Relaxed structures from a DFT study of Ir on Ru's site at the basal ⟨a⟩ edge dislocation in Ru (P63/mmc)

They can include metastable forms and reference structures, such as a clean host or a free molecule. Learned potentials proposed many of the starting structures, and made any amorphous part.

The defect in the dipole's cell (IrRu743), relaxed in PBEsol with the first 500 atoms held:
744
Lattice="41.8698 0 0 0.0729 25.5336 2.3305 0 0 9.3219" pbc="T T T"
Ru 9.901 5.577 0.554
Ru 15.733 1.311 0.733
Ru 7.262 1.406 0.698
Ru 10.095 1.443 0.69
Ru 12.938 1.419 0.696
Ru 16.022 5.474 0.738
Ru 13.245 5.621 0.669
Ru 26.88 0.746 0.822
Ru 29.653 0.678 0.839
Ru 24.102 0.865 0.804
Ru 21.319 1.009 0.784
Ru 18.534 1.159 0.763
Ru 26.981 4.971 0.786
Ru 24.264 5.072 0.781
Ru 21.541 5.201 0.775
Ru 18.815 5.339 0.767
Ru 8.628 3.496 1.405
Ru 11.547 3.532 1.365
Ru 31.076 15.544 1.428
Ru 28.512 15.559 1.446
Ru 20.036 3.173 1.536
Ru 17.249 3.324 1.504
Ru 14.428 3.473 1.461
Ru 25.691 7.139 1.548
Ru 28.376 7.061 1.546
Ru 28.44 11.312 1.517
Ru 25.809 11.398 1.529
Ru 23.187 11.537 1.545
Ru 25.926 15.669 1.498
Ru 23.345 15.846 1.531
Ru 28.304 2.821 1.577
Ru 25.554 2.906 1.566
Ru 22.799 3.031 1.552
Ru 23.013 7.254 1.551
Ru 20.35 7.39 1.56
Ru 17.712 7.539 1.58
Ru 15.136 7.723 1.636
Ru 20.576 11.691 1.563
Ru 17.971 11.848 1.583
Ru 15.368 11.998 1.605
Ru 7.533 12.089 1.621
Ru 10.146 12.115 1.636
Ru 12.755 12.094 1.623
Ru 20.738 16.004 1.55
Ru 18.112 16.15 1.561
Ru 4.835 16.262 1.568
Ru 7.493 16.35 1.574
Ru 15.468 16.273 1.569
Ru 10.153 16.38 1.577
Ru 12.812 16.356 1.575
Ru 12.62 7.874 1.74
Ru 10.159 7.818 1.769
Ru 11.422 5.6 2.842
Ru 8.68 5.588 2.918
Ru 28.592 17.646 2.932
Ru 31.086 17.719 2.886
Ru 33.555 17.657 2.933
Ru 8.665 1.425 3.028
Ru 11.523 1.447 3.008
Ru 14.332 1.374 3.049
Ru 28.467 13.443 3.032
Ru 26.085 17.808 3.018
Ru 36.075 17.835 3.034
Ru 25.491 0.802 3.143
Ru 22.711 0.936 3.125
Ru 19.927 1.083 3.104
Ru 17.135 1.235 3.081
Ru 28.34 4.937 3.118
Ru 25.622 5.018 3.114
Ru 22.904 5.135 3.109
Ru 20.179 5.269 3.102
Ru 17.424 5.408 3.087
Ru 14.637 5.551 3.055
Ru 28.409 9.181 3.082
Ru 25.753 9.265 3.088
Ru 23.11 9.389 3.096
Ru 20.483 9.535 3.108
Ru 17.877 9.694 3.126
Ru 25.853 13.541 3.052
Ru 23.251 13.691 3.074
Ru 20.646 13.848 3.094
Ru 18.035 14.002 3.112
Ru 15.413 14.139 3.127
Ru 7.516 14.218 3.138
Ru 12.781 14.225 3.141
Ru 10.149 14.255 3.145
Ru 23.505 17.998 3.076
Ru 38.666 18.003 3.083
Ru 20.871 18.149 3.099
Ru 41.309 18.143 3.099
Ru 2.106 18.274 3.105
Ru 18.208 18.285 3.106
Ru 4.784 18.389 3.108
Ru 15.529 18.399 3.109
Ru 7.47 18.469 3.11
Ru 10.157 18.503 3.111
Ru 12.845 18.476 3.11
Ru 23.964 22.217 3.147
Ru 21.185 22.365 3.122
Ru 1.918 22.499 3.104
Ru 18.419 22.509 3.104
Ru 4.67 22.621 3.091
Ru 15.664 22.633 3.09
Ru 7.418 22.709 3.08
Ru 10.166 22.745 3.076
Ru 12.916 22.717 3.08
Ru 28.269 0.706 3.165
Ru 15.295 9.866 3.158
Ru 7.577 9.971 3.202
Ru 10.145 9.992 3.228
Ru 12.716 9.982 3.209
Ru 26.804 22.048 3.212
Ru 35.439 22.073 3.187
Ru 29.651 22.044 3.258
Ru 32.563 22.01 3.283
Ru 10.095 3.496 3.707
Ru 12.965 3.523 3.729
Ru 15.847 3.402 3.819
Ru 7.219 3.535 3.766
Ru 29.798 15.538 3.765
Ru 32.359 15.541 3.765
Ru 27.219 15.601 3.803
Ru 24.638 15.758 3.849
Ru 6.004 24.78 3.836
Ru 14.339 24.794 3.835
Ru 8.776 24.852 3.818
Ru 11.563 24.857 3.816
Ru 26.929 2.857 3.902
Ru 24.178 2.965 3.89
Ru 21.42 3.101 3.875
Ru 18.645 3.248 3.851
Ru 27.032 7.095 3.877
Ru 24.351 7.192 3.88
Ru 21.679 7.32 3.885
Ru 19.028 7.463 3.896
Ru 16.419 7.627 3.931
Ru 27.124 11.348 3.852
Ru 24.496 11.463 3.868
Ru 21.881 11.614 3.884
Ru 19.273 11.769 3.903
Ru 16.671 11.926 3.925
Ru 14.065 12.057 3.946
Ru 22.046 15.927 3.871
Ru 19.427 16.079 3.886
Ru 3.511 16.205 3.895
Ru 16.792 16.215 3.895
Ru 6.163 16.311 3.901
Ru 14.141 16.321 3.902
Ru 8.823 16.374 3.906
Ru 11.482 16.376 3.906
Ru 25.163 20.055 3.914
Ru 37.018 20.067 3.911
Ru 22.414 20.2 3.89
Ru 39.795 20.197 3.889
Ru 0.649 20.329 3.881
Ru 19.677 20.339 3.882
Ru 3.369 20.455 3.876
Ru 16.955 20.466 3.876
Ru 6.086 20.557 3.871
Ru 8.803 20.618 3.868
Ru 11.521 20.618 3.868
Ru 14.239 20.567 3.871
Ru 25.485 24.225 3.919
Ru 22.684 24.381 3.895
Ru 19.899 24.53 3.872
Ru 17.116 24.674 3.852
Ru 13.884 7.835 4.021
Ru 8.841 12.116 3.961
Ru 11.449 12.112 3.962
Ru 34.244 19.921 3.964
Ru 28.156 19.956 4.011
Ru 28.278 24.123 3.964
Ru 31.118 24.094 3.968
Ru 8.9 7.882 4.086
Ru 11.399 7.853 4.086
Ru 30.942 19.965 4.109
Ru 10.269 5.571 5.209
Ru 29.826 17.681 5.232
Ru 32.326 17.655 5.23
Ru 13.051 5.58 5.301
Ru 27.34 17.704 5.299
Ru 34.816 17.721 5.333
Ru 21.319 1.009 5.445
Ru 18.533 1.158 5.423
Ru 15.732 1.314 5.398
Ru 7.263 1.408 5.362
Ru 10.099 1.441 5.35
Ru 12.938 1.415 5.354
Ru 26.981 4.971 5.446
Ru 24.264 5.072 5.442
Ru 21.542 5.2 5.436
Ru 18.805 5.34 5.428
Ru 16.055 5.485 5.403
Ru 27.08 9.217 5.416
Ru 24.429 9.324 5.422
Ru 21.794 9.461 5.431
Ru 19.177 9.613 5.447
Ru 29.773 13.424 5.356
Ru 27.157 13.481 5.372
Ru 24.552 13.614 5.393
Ru 21.949 13.77 5.415
Ru 19.341 13.926 5.434
Ru 24.804 17.913 5.388
Ru 37.364 17.922 5.394
Ru 22.193 18.076 5.422
Ru 39.986 18.074 5.423
Ru 0.77 18.21 5.434
Ru 19.542 18.219 5.433
Ru 3.444 18.335 5.437
Ru 16.87 18.346 5.438
Ru 6.126 18.435 5.439
Ru 14.188 18.442 5.44
Ru 8.813 18.493 5.441
Ru 11.502 18.498 5.441
Ru 0.54 22.431 5.442
Ru 19.799 22.439 5.442
Ru 3.295 22.563 5.428
Ru 17.041 22.574 5.428
Ru 6.044 22.671 5.416
Ru 8.793 22.734 5.408
Ru 11.54 22.739 5.406
Ru 14.29 22.681 5.415
Ru 26.879 0.745 5.482
Ru 29.655 0.68 5.501
Ru 24.102 0.865 5.465
Ru 16.585 9.782 5.469
Ru 14.003 9.938 5.516
Ru 16.725 14.076 5.45
Ru 6.198 14.183 5.463
Ru 8.833 14.246 5.474
Ru 14.098 14.19 5.466
Ru 11.465 14.251 5.474
Ru 25.371 22.137 5.498
Ru 36.843 22.145 5.501
Ru 22.573 22.291 5.466
Ru 8.864 9.995 5.552
Ru 11.425 9.997 5.553
Ru 28.251 22.013 5.587
Ru 31.119 22.04 5.611
Ru 33.997 21.997 5.553
Ru 8.654 3.524 6.037
Ru 11.563 3.492 6.06
Ru 14.411 3.491 6.104
Ru 31.078 15.544 6.089
Ru 28.507 15.555 6.109
Ru 10.173 24.868 6.145
Ru 28.303 2.821 6.237
Ru 25.555 2.905 6.227
Ru 22.8 3.03 6.213
Ru 20.034 3.174 6.195
Ru 17.253 3.323 6.17
Ru 25.691 7.139 6.209
Ru 28.375 7.061 6.207
Ru 23.013 7.254 6.212
Ru 20.35 7.39 6.219
Ru 17.717 7.541 6.242
Ru 28.44 11.312 6.177
Ru 25.809 11.4 6.19
Ru 23.187 11.538 6.206
Ru 20.576 11.691 6.224
Ru 17.971 11.849 6.244
Ru 25.928 15.674 6.16
Ru 23.345 15.846 6.192
Ru 20.739 16.005 6.21
Ru 18.112 16.15 6.222
Ru 4.835 16.262 6.229
Ru 7.493 16.349 6.235
Ru 15.468 16.273 6.23
Ru 10.152 16.38 6.238
Ru 12.812 16.356 6.235
Ru 23.795 20.131 6.23
Ru 38.414 20.13 6.224
Ru 21.04 20.27 6.215
Ru 41.158 20.264 6.215
Ru 2.01 20.394 6.209
Ru 18.316 20.404 6.209
Ru 4.727 20.509 6.204
Ru 15.597 20.52 6.204
Ru 7.445 20.594 6.2
Ru 10.162 20.626 6.198
Ru 12.879 20.6 6.2
Ru 24.083 24.305 6.236
Ru 21.291 24.456 6.213
Ru 18.507 24.604 6.193
Ru 4.617 24.726 6.174
Ru 15.727 24.736 6.174
Ru 7.388 24.823 6.159
Ru 12.949 24.831 6.153
Ru 15.139 7.734 6.302
Ru 15.369 11.998 6.266
Ru 7.533 12.088 6.28
Ru 10.145 12.115 6.297
Ru 12.755 12.094 6.286
Ru 26.579 19.988 6.261
Ru 35.618 19.996 6.271
Ru 29.694 24.09 6.309
Ru 32.552 24.109 6.29
Ru 26.886 24.164 6.268
Ru 10.139 7.82 6.431
Ru 12.633 7.89 6.387
Ru 32.526 19.946 6.404
Ru 29.79 19.934 6.478
Ru 8.727 5.606 7.514
Ru 31.066 17.72 7.548
Ru 11.46 5.591 7.553
Ru 33.562 17.645 7.607
Ru 28.604 17.662 7.579
Ru 17.135 1.237 7.741
Ru 8.673 1.441 7.674
Ru 11.529 1.432 7.689
Ru 14.325 1.382 7.705
Ru 14.614 5.551 7.693
Ru 28.409 9.181 7.743
Ru 25.753 9.266 7.749
Ru 28.466 13.443 7.695
Ru 25.854 13.541 7.713
Ru 23.251 13.691 7.735
Ru 26.087 17.817 7.684
Ru 36.074 17.832 7.694
Ru 23.509 18.001 7.739
Ru 38.669 18.001 7.742
Ru 7.418 22.709 7.742
Ru 10.167 22.744 7.737
Ru 12.915 22.716 7.74
Ru 28.265 0.705 7.822
Ru 25.493 0.8 7.807
Ru 22.712 0.935 7.785
Ru 19.926 1.083 7.765
Ru 28.34 4.937 7.779
Ru 25.622 5.018 7.775
Ru 22.904 5.135 7.77
Ru 20.178 5.269 7.763
Ru 17.427 5.41 7.752
Ru 23.109 9.389 7.757
Ru 20.483 9.535 7.768
Ru 17.878 9.694 7.788
Ru 15.296 9.871 7.82
Ru 20.646 13.849 7.755
Ru 18.035 14.002 7.772
Ru 15.413 14.14 7.789
Ru 7.516 14.219 7.8
Ru 12.781 14.225 7.801
Ru 10.149 14.255 7.806
Ru 20.871 18.149 7.758
Ru 41.309 18.143 7.761
Ru 2.105 18.275 7.767
Ru 18.207 18.285 7.767
Ru 4.785 18.389 7.769
Ru 15.53 18.399 7.77
Ru 7.469 18.47 7.771
Ru 10.158 18.503 7.772
Ru 12.845 18.476 7.771
Ru 23.968 22.215 7.813
Ru 21.182 22.366 7.782
Ru 1.919 22.499 7.765
Ru 18.419 22.508 7.765
Ru 4.671 22.622 7.751
Ru 15.664 22.633 7.752
Ru 7.572 9.978 7.861
Ru 10.147 9.992 7.889
Ru 12.711 9.979 7.872
Ru 32.588 22.04 7.914
Ru 26.789 22.065 7.855
Ru 35.429 22.061 7.863
Ru 29.669 22.006 7.952
Ru 7.233 3.523 8.403
Ru 10.09 3.501 8.373
Ru 12.978 3.547 8.415
Ru 29.799 15.545 8.422
Ru 32.359 15.534 8.429
Ru 21.419 3.101 8.536
Ru 18.647 3.249 8.515
Ru 15.836 3.402 8.469
Ru 27.032 7.094 8.539
Ru 24.351 7.193 8.541
Ru 21.679 7.32 8.545
Ru 27.124 11.346 8.514
Ru 24.496 11.464 8.529
Ru 21.881 11.613 8.545
Ru 27.218 15.601 8.463
Ru 24.641 15.761 8.508
Ru 22.045 15.927 8.533
Ru 19.428 16.078 8.547
Ru 39.789 20.197 8.549
Ru 0.649 20.33 8.542
Ru 19.678 20.338 8.543
Ru 3.37 20.455 8.537
Ru 16.956 20.466 8.537
Ru 6.086 20.557 8.532
Ru 8.803 20.615 8.529
Ru 11.521 20.622 8.529
Ru 14.238 20.566 8.532
Ru 19.899 24.531 8.533
Ru 17.116 24.675 8.513
Ru 6.003 24.781 8.498
Ru 8.778 24.85 8.479
Ru 14.338 24.793 8.495
Ru 11.565 24.858 8.479
Ru 26.929 2.857 8.563
Ru 24.178 2.964 8.551
Ru 19.03 7.463 8.559
Ru 16.42 7.631 8.595
Ru 19.273 11.769 8.564
Ru 16.671 11.928 8.587
Ru 8.841 12.112 8.62
Ru 11.449 12.118 8.625
Ru 14.064 12.053 8.607
Ru 3.511 16.204 8.556
Ru 16.792 16.216 8.557
Ru 6.163 16.312 8.562
Ru 14.141 16.32 8.564
Ru 8.823 16.373 8.567
Ru 11.483 16.377 8.567
Ru 27.972 19.916 8.646
Ru 34.109 19.956 8.64
Ru 25.195 20.064 8.578
Ru 37.046 20.061 8.569
Ru 22.405 20.2 8.551
Ru 28.279 24.119 8.621
Ru 31.122 24.092 8.628
Ru 25.484 24.228 8.584
Ru 22.684 24.38 8.554
Ru 13.888 7.837 8.66
Ru 8.905 7.877 8.739
Ru 11.405 7.865 8.753
Ru 31.312 19.96 8.766
Ru 29.821 17.669 9.887
Ru 32.321 17.66 9.899
Ru 29.773 13.418 10.015
Ru 27.158 13.485 10.033
Ru 27.336 17.702 9.981
Ru 34.813 17.72 9.978
Ru 24.803 17.91 10.046
Ru 27.08 9.218 10.076
Ru 24.429 9.323 10.083
Ru 21.794 9.461 10.093
Ru 19.177 9.613 10.107
Ru 16.581 9.779 10.133
Ru 24.551 13.611 10.053
Ru 21.949 13.771 10.076
Ru 19.341 13.926 10.095
Ru 16.725 14.075 10.112
Ru 6.198 14.181 10.124
Ru 8.833 14.248 10.134
Ru 11.465 14.249 10.136
Ru 14.098 14.192 10.126
Ru 37.364 17.924 10.055
Ru 22.192 18.076 10.081
Ru 39.985 18.074 10.086
Ru 0.77 18.21 10.094
Ru 19.542 18.219 10.095
Ru 3.444 18.335 10.098
Ru 16.87 18.346 10.099
Ru 6.126 18.434 10.101
Ru 14.188 18.444 10.101
Ru 8.813 18.495 10.102
Ru 11.502 18.497 10.102
Ru 22.571 22.291 10.124
Ru 0.54 22.431 10.102
Ru 19.8 22.439 10.104
Ru 3.295 22.563 10.089
Ru 17.041 22.575 10.089
Ru 6.044 22.671 10.077
Ru 8.793 22.735 10.068
Ru 11.541 22.739 10.069
Ru 14.289 22.68 10.076
Ru 14.004 9.938 10.177
Ru 8.863 10.001 10.21
Ru 11.424 9.991 10.218
Ru 28.238 21.991 10.223
Ru 33.982 22.011 10.238
Ru 25.381 22.137 10.17
Ru 36.852 22.145 10.153
Ru 31.124 22.035 10.268
Ru 4.617 24.724 10.837
Ru 15.725 24.739 10.833
Ru 7.392 24.823 10.816
Ru 12.953 24.833 10.817
Ru 10.167 24.869 10.807
Ru 26.602 19.988 10.945
Ru 35.639 19.993 10.914
Ru 23.791 20.129 10.887
Ru 38.411 20.131 10.888
Ru 21.041 20.27 10.877
Ru 41.159 20.264 10.876
Ru 2.01 20.394 10.87
Ru 18.316 20.404 10.87
Ru 4.728 20.509 10.865
Ru 15.597 20.52 10.865
Ru 7.445 20.593 10.861
Ru 10.162 20.626 10.859
Ru 12.88 20.6 10.861
Ru 26.892 24.157 10.934
Ru 24.082 24.303 10.898
Ru 21.292 24.456 10.874
Ru 18.506 24.604 10.854
Ru 29.687 24.105 10.951
Ru 32.544 24.093 10.967
Ru 29.75 19.946 11.086
Ru 32.478 19.928 11.131
Ru 4.472 1.297 0.74
Ru 4.174 5.47 0.748
Ru 7.104 5.578 0.681
Ru 32.44 0.684 0.839
Ru 35.215 0.75 0.819
Ru 37.989 0.867 0.802
Ru 40.768 1.006 0.783
Ru 1.677 1.148 0.763
Ru 29.698 4.915 0.788
Ru 32.416 4.919 0.788
Ru 35.133 4.975 0.783
Ru 37.849 5.074 0.779
Ru 40.571 5.199 0.773
Ru 1.431 5.333 0.766
Ru 0.192 3.168 1.536
Ru 2.965 3.31 1.513
Ru 5.789 3.47 1.456
Ru 31.063 7.032 1.545
Ru 33.751 7.064 1.546
Ru 36.438 7.143 1.546
Ru 39.115 7.256 1.547
Ru 31.072 11.28 1.511
Ru 33.706 11.315 1.516
Ru 36.339 11.405 1.529
Ru 38.963 11.54 1.544
Ru 33.651 15.555 1.456
Ru 36.231 15.685 1.504
Ru 38.817 15.849 1.534
Ru 41.43 15.999 1.55
Ru 31.051 2.791 1.58
Ru 33.8 2.824 1.575
Ru 36.548 2.909 1.565
Ru 39.3 3.031 1.551
Ru 41.781 7.387 1.554
Ru 2.554 7.529 1.574
Ru 5.151 7.697 1.621
Ru 41.578 11.686 1.56
Ru 2.317 11.836 1.579
Ru 4.921 11.983 1.602
Ru 2.19 16.139 1.56
Ru 7.663 7.888 1.708
Ru 5.6 5.536 3.047
Ru 31.077 13.42 3.021
Ru 33.689 13.445 3.037
Ru 36.6 0.805 3.143
Ru 39.378 0.936 3.122
Ru 0.288 1.077 3.104
Ru 3.072 1.223 3.083
Ru 5.876 1.365 3.05
Ru 31.057 4.91 3.119
Ru 33.774 4.94 3.116
Ru 36.491 5.021 3.111
Ru 39.209 5.134 3.104
Ru 0.063 5.266 3.1
Ru 2.806 5.401 3.092
Ru 31.068 9.156 3.079
Ru 33.728 9.184 3.081
Ru 36.386 9.27 3.085
Ru 39.032 9.394 3.091
Ru 41.663 9.531 3.103
Ru 2.406 9.68 3.122
Ru 36.302 13.548 3.053
Ru 38.906 13.694 3.075
Ru 41.514 13.844 3.094
Ru 2.26 13.99 3.11
Ru 4.883 14.127 3.126
Ru 38.25 22.218 3.148
Ru 41.029 22.361 3.12
Ru 31.045 0.667 3.172
Ru 33.83 0.71 3.159
Ru 4.992 9.848 3.15
Ru 4.375 3.386 3.817
Ru 29.757 11.285 3.843
Ru 32.388 11.289 3.843
Ru 34.942 15.607 3.811
Ru 29.678 2.797 3.911
Ru 32.425 2.8 3.909
Ru 35.174 2.862 3.901
Ru 37.922 2.967 3.888
Ru 40.681 3.098 3.874
Ru 1.575 3.24 3.856
Ru 29.718 7.038 3.876
Ru 32.407 7.041 3.876
Ru 35.093 7.097 3.877
Ru 37.773 7.196 3.873
Ru 40.454 7.32 3.876
Ru 1.238 7.456 3.893
Ru 3.86 7.608 3.921
Ru 35.023 11.349 3.853
Ru 37.652 11.47 3.866
Ru 40.272 11.612 3.882
Ru 1.014 11.76 3.9
Ru 3.619 11.913 3.921
Ru 6.225 12.043 3.941
Ru 37.52 15.771 3.851
Ru 40.121 15.926 3.873
Ru 0.873 16.07 3.886
Ru 36.746 24.235 3.919
Ru 39.541 24.38 3.892
Ru 0.451 24.523 3.873
Ru 3.229 24.662 3.855
Ru 6.409 7.809 3.983
Ru 33.954 24.124 3.956
Ru 40.768 1.005 5.444
Ru 1.677 1.149 5.425
Ru 4.472 1.295 5.398
Ru 29.698 4.918 5.449
Ru 32.416 4.916 5.449
Ru 35.132 4.975 5.445
Ru 37.845 5.067 5.437
Ru 40.576 5.192 5.431
Ru 1.426 5.332 5.427
Ru 4.201 5.465 5.407
Ru 6.976 5.611 5.356
Ru 29.738 9.161 5.411
Ru 32.398 9.16 5.411
Ru 35.057 9.223 5.414
Ru 37.707 9.335 5.417
Ru 40.353 9.468 5.426
Ru 1.103 9.604 5.443
Ru 32.38 13.418 5.356
Ru 34.997 13.489 5.375
Ru 37.604 13.618 5.394
Ru 40.21 13.77 5.415
Ru 0.951 13.917 5.433
Ru 3.57 14.061 5.449
Ru 32.442 0.682 5.499
Ru 35.214 0.752 5.481
Ru 37.989 0.866 5.462
Ru 3.704 9.76 5.465
Ru 6.281 9.925 5.504
Ru 39.644 22.29 5.46
Ru 5.779 3.459 6.131
Ru 33.646 15.562 6.114
Ru 31.052 2.79 6.241
Ru 33.8 2.824 6.237
Ru 36.547 2.909 6.225
Ru 39.3 3.028 6.212
Ru 0.191 3.168 6.197
Ru 2.969 3.312 6.17
Ru 31.062 7.032 6.207
Ru 33.752 7.064 6.206
Ru 36.43 7.143 6.206
Ir 39.115 7.255 6.209
Ru 41.789 7.386 6.216
Ru 2.556 7.527 6.232
Ru 31.072 11.28 6.172
Ru 33.706 11.316 6.178
Ru 36.338 11.404 6.189
Ru 38.963 11.543 6.205
Ru 41.579 11.686 6.22
Ru 2.317 11.836 6.24
Ru 36.231 15.682 6.165
Ru 38.818 15.85 6.194
Ru 41.43 15.999 6.211
Ru 2.19 16.139 6.222
Ru 38.146 24.306 6.234
Ru 40.931 24.451 6.213
Ru 1.841 24.593 6.194
Ru 5.151 7.695 6.281
Ru 4.921 11.984 6.263
Ru 35.341 24.165 6.268
Ru 7.669 7.877 6.381
Ru 3.073 1.222 7.744
Ru 5.872 1.363 7.714
Ru 5.58 5.538 7.726
Ru 31.068 9.156 7.74
Ru 33.728 9.184 7.742
Ru 36.384 9.272 7.748
Ru 31.076 13.42 7.682
Ru 33.688 13.445 7.696
Ru 36.302 13.548 7.714
Ru 38.906 13.694 7.736
Ru 31.05 0.666 7.833
Ru 33.826 0.71 7.823
Ru 36.601 0.806 7.802
Ru 39.378 0.935 7.784
Ru 0.287 1.077 7.765
Ru 31.057 4.91 7.78
Ru 33.773 4.939 7.777
Ru 36.489 5.019 7.773
Ru 39.21 5.127 7.772
Ru 0.065 5.263 7.763
Ru 2.809 5.399 7.751
Ru 39.032 9.4 7.759
Ru 41.666 9.533 7.767
Ru 2.407 9.681 7.782
Ru 4.993 9.845 7.811
Ru 41.515 13.843 7.755
Ru 2.259 13.99 7.771
Ru 4.883 14.127 7.786
Ru 38.254 22.22 7.804
Ru 41.028 22.36 7.781
Ru 40.678 3.098 8.537
Ru 1.577 3.239 8.515
Ru 4.367 3.386 8.487
Ru 29.718 7.039 8.537
Ru 32.407 7.039 8.536
Ru 35.093 7.099 8.536
Ru 37.773 7.195 8.543
Ru 40.454 7.32 8.547
Ru 29.757 11.287 8.503
Ru 32.388 11.287 8.504
Ru 35.023 11.352 8.513
Ru 37.653 11.469 8.529
Ru 40.271 11.613 8.544
Ru 34.94 15.609 8.471
Ru 37.522 15.768 8.513
Ru 40.12 15.926 8.534
Ru 0.873 16.07 8.547
Ru 0.45 24.522 8.533
Ru 3.229 24.662 8.515
Ru 29.678 2.797 8.57
Ru 32.425 2.799 8.571
Ru 35.174 2.861 8.562
Ru 37.923 2.966 8.55
Ru 1.239 7.456 8.551
Ru 3.86 7.606 8.582
Ru 1.013 11.761 8.56
Ru 3.619 11.911 8.582
Ru 6.224 12.047 8.603
Ru 33.955 24.127 8.621
Ru 36.746 24.232 8.578
Ru 39.542 24.38 8.554
Ru 6.412 7.81 8.659
Ru 32.381 13.423 10.019
Ru 34.998 13.485 10.035
Ru 29.738 9.159 10.072
Ru 32.398 9.161 10.071
Ru 35.058 9.22 10.075
Ru 37.71 9.328 10.081
Ru 40.35 9.461 10.09
Ru 1.103 9.604 10.103
Ru 3.702 9.762 10.124
Ru 37.604 13.619 10.056
Ru 40.21 13.769 10.076
Ru 0.951 13.917 10.094
Ru 3.57 14.062 10.11
Ru 39.642 22.289 10.124
Ru 6.283 9.922 10.166
Ru 35.345 24.168 10.926
Ru 38.145 24.307 10.896
Ru 40.931 24.451 10.874
Ru 1.84 24.593 10.855
